Relaxed structures: P63/mmc BN(0001) on P63mc CuI(0001)A

12 cells of BN(0001) on 4 of CuI(0001)A, with [01-10] along [11-20]; the film is strained by −2.7% and −2.7% in the plane and −1.6% along its normal. The learned potential PET-MAD placed the film on the substrate, for up to three pairs of terminations. DFT then relaxed up to 6 Å on each side of the interface, with the rest of the substrate held and the rest of the film rigid, and the same atoms of each slab alone.

The interface (72 B, 28 Cu, 28 I and 72 N atoms), relaxed in r2SCAN+rVV10:
200
Lattice="8.4318 0 0 -4.2159 7.3022 0 0 0 56" pbc="T T F"
I 2.117 1.136 7.629
I -0.05 4.907 7.619
I 4.294 4.907 7.64
I 6.332 1.219 7.702
Cu 2.114 3.651 8.357
Cu -0.004 2.416 8.591
Cu 4.243 2.422 8.594
Cu 2.125 6.109 8.597
Cu -2.082 6.077 8.759
I 0 2.435 11.225
I 4.213 2.435 11.227
I 2.106 6.084 11.226
I -2.109 6.086 11.295
Cu 2.108 1.217 12.135
Cu 6.324 1.217 12.135
Cu 0 4.868 12.135
Cu 4.216 4.868 12.135
I 2.108 1.217 14.718
I 6.324 1.217 14.718
I 0 4.868 14.718
I 4.216 4.868 14.718
Cu 0 2.434 15.617
Cu 4.216 2.434 15.617
Cu -2.108 6.085 15.617
Cu 2.108 6.085 15.617
I 0 2.434 18.2
I 4.216 2.434 18.2
I -2.108 6.085 18.2
I 2.108 6.085 18.2
Cu 2.108 1.217 19.099
Cu 6.324 1.217 19.099
Cu 0 4.868 19.099
Cu 4.216 4.868 19.099
I 2.108 1.217 21.682
I 6.324 1.217 21.682
I 0 4.868 21.682
I 4.216 4.868 21.682
Cu 0 2.434 22.581
Cu 4.216 2.434 22.581
Cu -2.108 6.085 22.581
Cu 2.108 6.085 22.581
I 4.061 2.29 25.133
I -2.257 5.928 25.126
I -0.041 2.439 25.192
I 2.047 6.095 25.179
Cu 1.891 0.957 26.198
Cu 6.234 1.299 26.17
Cu 3.993 4.649 26.204
Cu -0.121 4.924 26.203
Cu 4.736 2.76 27.823
Cu -1.783 6.246 27.929
I 6.527 1.184 28.707
I 2.398 1.445 28.654
I 0.322 5.004 28.707
I 4.427 5.131 28.685
Cu 0.122 2.553 29.417
N 0.165 2.501 31.705
B -0.541 1.278 31.947
B 1.577 2.499 31.938
B -0.54 3.725 31.938
N 0.166 0.066 32.032
N -1.943 3.718 32.017
N 2.271 3.717 32.042
B 1.572 0.065 32.083
N 2.268 1.288 32.108
N 6.499 1.288 32.141
N 4.382 2.501 32.139
B 5.787 2.501 32.09
B 3.678 3.718 32.143
B -2.646 4.934 32.132
N 0.164 4.924 32.146
B 1.571 4.934 32.127
N -1.941 6.152 32.133
N 4.382 0.067 32.225
B 5.79 0.069 32.199
B 3.677 1.283 32.166
N 4.382 4.934 32.237
B -0.535 6.149 32.175
N 2.273 6.15 32.194
B 3.68 6.151 32.162
N -0.582 1.28 35.349
B 0.119 2.498 35.336
N 1.524 2.499 35.328
N -0.582 3.716 35.342
B 0.119 0.063 35.377
N 1.525 0.063 35.37
B 4.335 0.065 35.408
N 5.741 0.064 35.416
B 2.227 1.281 35.358
N 3.632 1.282 35.392
B 6.444 1.28 35.381
B 4.336 2.498 35.393
N 5.741 2.498 35.382
B -1.988 3.715 35.373
B 2.228 3.715 35.369
N 3.633 3.714 35.394
N -2.69 4.931 35.398
B 0.12 4.933 35.374
N 1.525 4.932 35.388
B 4.336 4.931 35.402
B -1.989 6.149 35.392
N -0.583 6.15 35.401
B 2.228 6.149 35.41
N 3.633 6.148 35.41
N 0.116 0.069 38.661
B 1.521 0.069 38.661
N 4.332 0.069 38.661
B 5.737 0.069 38.661
B -0.587 1.286 38.661
N 2.224 1.286 38.661
B 3.629 1.286 38.661
N 6.44 1.286 38.661
N 0.116 2.503 38.661
B 1.521 2.503 38.661
N 4.332 2.503 38.661
B 5.737 2.503 38.661
N -1.992 3.72 38.661
B -0.587 3.72 38.661
N 2.224 3.72 38.661
B 3.629 3.72 38.661
B -2.695 4.937 38.661
N 0.116 4.937 38.661
B 1.521 4.937 38.661
N 4.332 4.937 38.661
N -1.992 6.154 38.661
B -0.587 6.154 38.661
N 2.224 6.154 38.661
B 3.629 6.154 38.661
B 0.116 0.069 41.845
N 1.521 0.069 41.845
B 4.332 0.069 41.845
N 5.737 0.069 41.845
N -0.587 1.286 41.845
B 2.224 1.286 41.845
N 3.629 1.286 41.845
B 6.44 1.286 41.845
B 0.116 2.503 41.845
N 1.521 2.503 41.845
B 4.332 2.503 41.845
N 5.737 2.503 41.845
B -1.992 3.72 41.845
N -0.587 3.72 41.845
B 2.224 3.72 41.845
N 3.629 3.72 41.845
N -2.695 4.937 41.845
B 0.116 4.937 41.845
N 1.521 4.937 41.845
B 4.332 4.937 41.845
B -1.992 6.154 41.845
N -0.587 6.154 41.845
B 2.224 6.154 41.845
N 3.629 6.154 41.845
N 0.116 0.044 45.116
B 1.522 0.044 45.115
N 4.332 0.044 45.116
B 5.738 0.044 45.115
B -0.586 1.261 45.115
N 2.224 1.261 45.116
B 3.63 1.261 45.115
N 6.44 1.261 45.116
N 0.116 2.478 45.116
B 1.522 2.478 45.115
N 4.332 2.478 45.116
B 5.737 2.478 45.115
N -1.992 3.695 45.116
B -0.586 3.695 45.115
N 2.224 3.695 45.116
B 3.63 3.695 45.115
B -2.694 4.912 45.115
N 0.116 4.912 45.116
B 1.522 4.912 45.115
N 4.332 4.912 45.116
N -1.992 6.129 45.116
B -0.586 6.129 45.115
N 2.224 6.129 45.116
B 3.629 6.129 45.115
B 0.126 0.069 48.402
N 1.531 0.069 48.399
B 4.342 0.069 48.402
N 5.747 0.069 48.399
N -0.577 1.286 48.399
B 2.234 1.286 48.402
N 3.639 1.286 48.399
B 6.45 1.286 48.402
B 0.126 2.503 48.402
N 1.531 2.503 48.399
B 4.342 2.503 48.402
N 5.747 2.503 48.399
B -1.982 3.72 48.402
N -0.577 3.72 48.399
B 2.234 3.72 48.402
N 3.639 3.72 48.399
N -2.685 4.937 48.399
B 0.126 4.937 48.402
N 1.531 4.937 48.399
B 4.342 4.937 48.402
B -1.982 6.154 48.402
N -0.577 6.154 48.399
B 2.234 6.154 48.402
N 3.639 6.154 48.399

The strained slab of P63/mmc BN(0001) alone (72 B and 72 N atoms), relaxed in r2SCAN+rVV10:
144
Lattice="8.4318 0 0 -4.2159 7.3022 0 0 0 30.24" pbc="T T F"
N 0.063 0.019 6.984
B 1.469 0.018 6.987
N 4.279 0.019 6.976
B 5.685 0.019 6.977
B -0.639 1.236 6.978
N 2.171 1.235 6.98
B 3.577 1.236 6.978
N 6.387 1.236 6.968
N 0.063 2.453 6.973
B 1.469 2.452 6.979
N 4.279 2.453 6.968
B 5.685 2.453 6.97
N -2.044 3.67 6.967
B -0.639 3.67 6.974
N 2.172 3.67 6.976
B 3.577 3.67 6.977
B -2.747 4.887 6.979
N 0.064 4.887 6.975
B 1.469 4.887 6.98
N 4.279 4.887 6.978
N -2.044 6.103 6.983
B -0.639 6.104 6.981
N 2.171 6.104 6.979
B 3.576 6.104 6.985
B 0.058 0.026 10.265
N 1.463 0.026 10.267
B 4.273 0.027 10.263
N 5.678 0.026 10.262
N -0.645 1.243 10.262
B 2.165 1.244 10.264
N 3.57 1.244 10.262
B 6.381 1.243 10.261
B 0.057 2.46 10.262
N 1.462 2.461 10.263
B 4.273 2.461 10.26
N 5.678 2.46 10.258
B -2.051 3.678 10.26
N -0.646 3.677 10.26
B 2.165 3.678 10.263
N 3.57 3.677 10.262
N -2.754 4.894 10.263
B 0.057 4.894 10.263
N 1.462 4.895 10.263
B 4.273 4.895 10.264
B -2.051 6.111 10.265
N -0.645 6.111 10.264
B 2.165 6.112 10.264
N 3.57 6.112 10.266
N 0.058 0.035 13.534
B 1.464 0.035 13.534
N 4.274 0.035 13.534
B 5.679 0.035 13.534
B -0.644 1.252 13.534
N 2.166 1.252 13.534
B 3.572 1.252 13.534
N 6.382 1.252 13.534
N 0.058 2.469 13.534
B 1.464 2.469 13.534
N 4.274 2.469 13.534
B 5.68 2.469 13.534
N -2.05 3.686 13.534
B -0.644 3.686 13.534
N 2.166 3.686 13.534
B 3.572 3.686 13.534
B -2.752 4.903 13.534
N 0.058 4.903 13.534
B 1.464 4.903 13.534
N 4.274 4.903 13.534
N -2.05 6.12 13.534
B -0.644 6.12 13.534
N 2.166 6.12 13.534
B 3.572 6.12 13.534
B 0.058 0.035 16.719
N 1.464 0.035 16.719
B 4.274 0.035 16.719
N 5.679 0.035 16.719
N -0.644 1.252 16.719
B 2.166 1.252 16.719
N 3.572 1.252 16.719
B 6.382 1.252 16.719
B 0.058 2.469 16.719
N 1.464 2.469 16.719
B 4.274 2.469 16.719
N 5.68 2.469 16.719
B -2.05 3.686 16.719
N -0.644 3.686 16.719
B 2.166 3.686 16.719
N 3.572 3.686 16.719
N -2.752 4.903 16.719
B 0.058 4.903 16.719
N 1.464 4.903 16.719
B 4.274 4.903 16.719
B -2.05 6.12 16.719
N -0.644 6.12 16.719
B 2.166 6.12 16.719
N 3.572 6.12 16.719
N 0.059 0.009 19.989
B 1.464 0.009 19.989
N 4.275 0.009 19.989
B 5.68 0.009 19.989
B -0.644 1.227 19.989
N 2.167 1.226 19.989
B 3.572 1.227 19.989
N 6.383 1.226 19.989
N 0.059 2.443 19.989
B 1.464 2.444 19.989
N 4.275 2.443 19.989
B 5.68 2.444 19.989
N -2.049 3.66 19.989
B -0.644 3.661 19.989
N 2.167 3.66 19.989
B 3.572 3.661 19.989
B -2.752 4.878 19.989
N 0.059 4.877 19.989
B 1.464 4.878 19.989
N 4.275 4.877 19.989
N -2.049 6.095 19.989
B -0.644 6.095 19.989
N 2.167 6.095 19.989
B 3.572 6.095 19.989
B 0.068 0.035 23.276
N 1.474 0.035 23.273
B 4.284 0.035 23.276
N 5.69 0.035 23.273
N -0.634 1.252 23.273
B 2.176 1.252 23.276
N 3.582 1.252 23.273
B 6.392 1.252 23.276
B 0.068 2.469 23.276
N 1.474 2.469 23.273
B 4.284 2.469 23.276
N 5.69 2.469 23.273
B -2.039 3.686 23.276
N -0.634 3.686 23.273
B 2.176 3.686 23.276
N 3.582 3.686 23.273
N -2.742 4.903 23.273
B 0.068 4.903 23.276
N 1.474 4.903 23.273
B 4.284 4.903 23.276
B -2.039 6.12 23.276
N -0.634 6.12 23.273
B 2.176 6.12 23.276
N 3.582 6.12 23.273

The interface (72 B, 28 Cu, 28 I and 72 N atoms), relaxed in r2SCAN+rVV10:
200
Lattice="8.4318 0 0 -4.2159 7.3022 0 0 0 57.6" pbc="T T F"
I 2.118 1.129 6.816
I -0.067 4.915 6.817
I 4.31 4.908 6.819
Cu -2.094 6.086 7.926
Cu 0.807 2.893 8.059
Cu 3.43 2.89 8.064
Cu 2.121 5.162 8.06
I 0.019 2.446 10.471
I 4.207 2.445 10.473
I -2.103 6.089 10.488
I 2.113 6.071 10.472
Cu 6.332 1.219 11.343
Cu 2.115 1.213 11.378
Cu 0.001 4.875 11.379
Cu 4.229 4.874 11.378
I 2.108 1.217 13.955
I 6.324 1.217 13.955
I 0 4.868 13.955
I 4.216 4.868 13.955
Cu 0 2.434 14.854
Cu 4.216 2.434 14.854
Cu -2.108 6.085 14.854
Cu 2.108 6.085 14.854
I 0 2.434 17.437
I 4.216 2.434 17.437
I -2.108 6.085 17.437
I 2.108 6.085 17.437
Cu 2.108 1.217 18.336
Cu 6.324 1.217 18.336
Cu 0 4.868 18.336
Cu 4.216 4.868 18.336
I 2.108 1.217 20.919
I 6.324 1.217 20.919
I 0 4.868 20.919
I 4.216 4.868 20.919
Cu 0 2.434 21.818
Cu 4.216 2.434 21.818
Cu -2.108 6.085 21.818
Cu 2.108 6.085 21.818
I 0 2.434 24.401
I 4.216 2.434 24.401
I -2.108 6.085 24.401
I 2.108 6.085 24.401
Cu 6.374 1.137 25.489
Cu 0.094 4.865 25.487
Cu 2.113 1.212 25.58
Cu 4.289 4.825 25.565
Cu 3.66 2.77 27.087
Cu -2.677 6.395 27.089
Cu 1.537 6.413 27.106
I 5.838 1.543 27.949
I -0.526 5.123 27.946
I 1.672 1.467 28.089
I 3.675 5.178 28.061
Cu -0.475 2.701 28.946
I -0.295 2.647 31.35
N 4.245 4.628 34.326
N 0.027 7.062 34.33
N 2.133 0.98 34.431
B 3.539 0.978 34.361
N 4.246 2.195 34.364
B 3.538 3.411 34.385
B 5.65 4.625 34.434
N -2.08 5.843 34.382
B -0.673 5.842 34.431
N 2.134 5.846 34.367
B 3.541 5.847 34.365
B -2.783 7.062 34.411
B 1.434 7.066 34.397
N 4.242 7.066 34.442
N 6.351 0.978 34.521
B 5.648 2.197 34.502
N 2.135 3.412 34.496
B 1.431 4.63 34.489
B 7.758 0.978 34.587
B 1.431 2.194 34.574
N 6.348 3.414 34.607
N 0.028 4.632 34.596
N 0.031 2.191 34.747
B -0.676 3.413 34.684
N 3.56 1.008 37.721
B 4.264 2.225 37.743
N 3.56 3.441 37.728
B 4.263 4.658 37.732
B -2.061 5.875 37.748
B 2.155 5.876 37.744
N 3.56 5.876 37.725
N -2.764 7.093 37.744
B 0.047 7.093 37.734
N 1.452 7.093 37.741
B 2.155 1.008 37.759
B 6.372 1.007 37.788
N 7.777 1.006 37.829
B 0.047 2.225 37.841
N 1.452 2.225 37.815
N 5.668 2.224 37.787
B 2.155 3.442 37.773
B 6.37 3.442 37.803
B 0.047 4.66 37.797
N 1.452 4.659 37.774
N 5.668 4.659 37.755
N -0.656 5.877 37.753
B 4.263 7.093 37.766
N -0.656 3.443 37.853
N 2.149 0.998 41.037
B 3.554 0.998 41.037
N 6.364 0.998 41.037
B 7.77 0.998 41.037
N 0.041 2.215 41.037
B 1.446 2.215 41.037
N 4.257 2.215 41.037
B 5.662 2.215 41.037
B -0.662 3.432 41.037
N 2.149 3.432 41.037
B 3.554 3.432 41.037
N 6.364 3.432 41.037
N 0.041 4.649 41.037
B 1.446 4.649 41.037
N 4.257 4.649 41.037
B 5.662 4.649 41.037
N -2.067 5.866 41.037
B -0.662 5.866 41.037
N 2.149 5.866 41.037
B 3.554 5.866 41.037
B -2.77 7.083 41.037
N 0.041 7.083 41.037
B 1.446 7.083 41.037
N 4.257 7.083 41.037
B 2.149 0.998 44.221
N 3.554 0.998 44.221
B 6.364 0.998 44.221
N 7.77 0.998 44.221
B 0.041 2.215 44.221
N 1.446 2.215 44.221
B 4.257 2.215 44.221
N 5.662 2.215 44.221
N -0.662 3.432 44.221
B 2.149 3.432 44.221
N 3.554 3.432 44.221
B 6.364 3.432 44.221
B 0.041 4.649 44.221
N 1.446 4.649 44.221
B 4.257 4.649 44.221
N 5.662 4.649 44.221
B -2.067 5.866 44.221
N -0.662 5.866 44.221
B 2.149 5.866 44.221
N 3.554 5.866 44.221
N -2.77 7.083 44.221
B 0.041 7.083 44.221
N 1.446 7.083 44.221
B 4.257 7.083 44.221
N 2.149 0.973 47.492
B 3.554 0.973 47.492
N 6.365 0.973 47.492
B 7.77 0.973 47.492
N 0.041 2.19 47.492
B 1.446 2.19 47.492
N 4.257 2.19 47.492
B 5.662 2.19 47.492
B -0.662 3.407 47.492
N 2.149 3.407 47.492
B 3.554 3.407 47.492
N 6.365 3.407 47.492
N 0.041 4.624 47.492
B 1.446 4.624 47.492
N 4.257 4.624 47.492
B 5.662 4.624 47.492
N -2.067 5.841 47.492
B -0.662 5.841 47.492
N 2.149 5.841 47.492
B 3.554 5.841 47.492
B -2.769 7.058 47.492
N 0.041 7.058 47.492
B 1.446 7.058 47.492
N 4.257 7.058 47.492
B 2.159 0.998 50.779
N 3.564 0.998 50.776
B 6.375 0.998 50.779
N 7.78 0.998 50.776
B 0.051 2.215 50.779
N 1.456 2.215 50.776
B 4.267 2.215 50.779
N 5.672 2.215 50.776
N -0.652 3.432 50.776
B 2.159 3.432 50.779
N 3.564 3.432 50.776
B 6.375 3.432 50.779
B 0.051 4.649 50.779
N 1.456 4.649 50.776
B 4.267 4.649 50.779
N 5.672 4.649 50.776
B -2.057 5.866 50.779
N -0.652 5.866 50.776
B 2.159 5.866 50.779
N 3.564 5.866 50.776
N -2.76 7.083 50.776
B 0.051 7.083 50.779
N 1.456 7.083 50.776
B 4.267 7.083 50.779
